Relaxed point defects in AlTi3NdPb3O12 (R3c)

Each is one defect in a periodic cell, named by the atoms that it adds and removes. Nearby atoms may have rearranged, and its site needn't be the most stable one. Unless it was free, the lattice is the bulk crystal's, which may come from another functional.

Sc in place of one Ti atom (Al4Nd4O48Pb12ScTi11, charge -1), loosely relaxed in r2SCAN:
80
Lattice="0 6.3686 8.9766 5.5154 -3.1843 8.9766 5.5154 3.1843 -8.9766" pbc="T T T"
Al 5.524 3.189 -8.906
Nd 5.588 3.163 -5.542
Ti 2.769 1.6 -4.425
O 6.74 2.355 -3.443
O 4.066 2.615 -3.388
O 5.635 4.81 -3.218
Al 5.525 3.202 -2.183
O 5.358 1.617 -1.204
Pb 2.818 1.643 -1.079
Pb 5.546 6.385 -1.096
Pb 8.271 1.606 -1.026
O 6.946 3.762 -0.974
O 4.266 4.009 -0.929
Sc 5.529 0.001 0.066
Ti 2.779 4.799 0.075
Ti 8.289 4.789 0.065
O 9.507 0.64 1.123
O 3.897 0.738 1.08
O 2.858 3.2 1.218
Nd 5.475 3.271 1.183
O 6.755 5.392 1.158
O 4.056 5.629 1.244
O 5.589 8.005 1.222
O 6.718 1.181 1.266
O 8.445 3.235 1.263
O 1.146 0.896 1.353
Ti 2.773 1.608 2.312
Ti 8.272 1.613 2.307
Ti 5.542 6.394 2.309
O 4.327 2.288 3.294
O 8.076 -0.062 3.357
O 2.625 -0.034 3.4
Pb 5.555 -0.006 3.38
O 9.833 2.077 3.433
O 5.424 4.723 3.389
Pb 8.283 4.795 3.423
O 6.959 7.089 3.395
O 7.04 2.546 3.543
Pb 2.795 4.772 3.481
O 4.264 7.341 3.475
O 1.5 2.44 3.564
Ti 0.017 3.196 4.548
Ti 2.783 -1.572 4.557
Al 5.524 3.192 4.559
O 9.513 3.893 5.537
O 6.747 -0.982 5.643
Pb 8.304 1.649 5.624
O 3.982 3.813 5.578
O 4.049 -0.746 5.735
Pb 2.787 1.613 5.712
O 5.582 1.635 5.717
O 1.175 4.274 5.689
O 2.926 6.408 5.75
Pb 5.537 6.403 5.7
O 8.383 6.374 5.701
O 6.692 4.066 5.823
Ti 5.543 0.012 6.801
Ti 2.77 4.789 6.809
Ti 8.288 4.791 6.795
O 2.551 3.111 7.837
O 9.869 5.457 7.768
O 5.411 -1.647 7.887
O 6.949 0.724 7.887
Nd 5.605 3.13 7.926
O 8.154 3.134 7.878
O 4.287 5.172 7.882
O 4.256 0.971 7.953
O 7.113 5.581 8.031
O 1.505 5.715 7.987
O 6.749 2.335 10.039
O 4.072 2.591 10.097
Pb 2.818 4.81 10.132
Pb 5.538 -0.019 10.171
Pb 8.268 4.779 10.198
O 5.649 4.742 10.317
Al 5.534 3.166 11.304
O 5.38 1.537 12.32
O 6.948 3.733 12.517
O 4.274 3.982 12.557
Nd 5.479 3.243 14.671

Sc in place of one Ti atom (Al4Nd4O48Pb12ScTi11, charge +1), loosely relaxed in r2SCAN:
80
Lattice="0 6.3686 8.9766 5.5154 -3.1843 8.9766 5.5154 3.1843 -8.9766" pbc="T T T"
Al 5.519 3.172 -8.901
Nd 5.561 3.109 -5.546
Ti 2.754 1.594 -4.432
Ti 5.497 6.347 -4.389
O 6.766 2.434 -3.49
O 4.084 2.584 -3.416
O 5.61 4.836 -3.166
Al 5.533 3.213 -2.213
O 5.417 1.647 -1.281
Pb 2.758 1.643 -1.125
Pb 8.34 1.618 -1.075
Pb 5.533 6.346 -1.092
O 6.982 3.783 -0.945
O 4.303 3.984 -0.904
Sc 5.627 0.093 -0.149
Ti 2.774 4.773 0.06
Ti 8.293 4.76 0.069
O 4.066 0.736 1.098
O 9.566 0.776 1.064
O 6.786 5.462 1.131
O 6.811 1.207 1.154
O 2.952 3.121 1.206
Nd 5.487 3.248 1.178
O 4.075 5.637 1.208
O 1.204 0.88 1.322
O 5.476 8.058 1.303
O 8.476 3.35 1.369
O 4.681 -0.55 1.558
Ti 8.279 1.58 2.277
Ti 5.519 6.337 2.307
Ti 2.711 1.601 2.397
O 8.231 -0.078 3.301
O 4.329 2.246 3.349
O 5.452 4.673 3.33
O 2.694 -0.077 3.356
O 9.872 2.073 3.437
O 6.933 7.079 3.427
O 7.019 2.468 3.541
Pb 8.22 4.719 3.47
O 4.252 7.228 3.51
Pb 5.602 0.14 3.625
O 1.522 2.367 3.602
Pb 2.779 4.755 3.555
Al 5.52 3.188 4.56
O 4.014 3.865 5.549
O 9.556 3.989 5.518
Pb 5.54 6.418 5.587
O 6.821 -0.946 5.686
O 4.111 -0.737 5.699
Pb 2.772 1.593 5.724
Pb 8.304 1.619 5.65
O 6.74 4.097 5.739
O 1.211 4.233 5.654
O 2.816 6.393 5.697
O 5.591 1.68 5.808
O 8.317 6.439 5.819
Ti 5.534 -0.02 6.848
Ti 2.782 4.774 6.814
Ti 8.272 4.764 6.804
O 8.247 3.005 7.747
O 5.446 -1.703 7.831
O 2.646 3.085 7.799
O 9.801 5.447 7.823
O 6.961 0.668 7.947
Nd 5.585 3.115 7.866
O 4.273 5.206 7.882
O 1.437 5.662 7.947
O 4.263 0.873 8.009
O 7.018 5.236 8.16
O 6.782 2.547 9.985
O 4.208 2.779 10.029
Pb 2.659 4.664 10.106
Pb 5.487 -0.122 10.21
Pb 8.4 4.722 10.209
Al 5.519 2.975 11.383
O 5.459 1.417 12.257
O 6.869 3.832 12.399
O 4.261 3.859 12.576
Ti 2.806 4.765 13.492
Nd 5.513 3.194 14.727
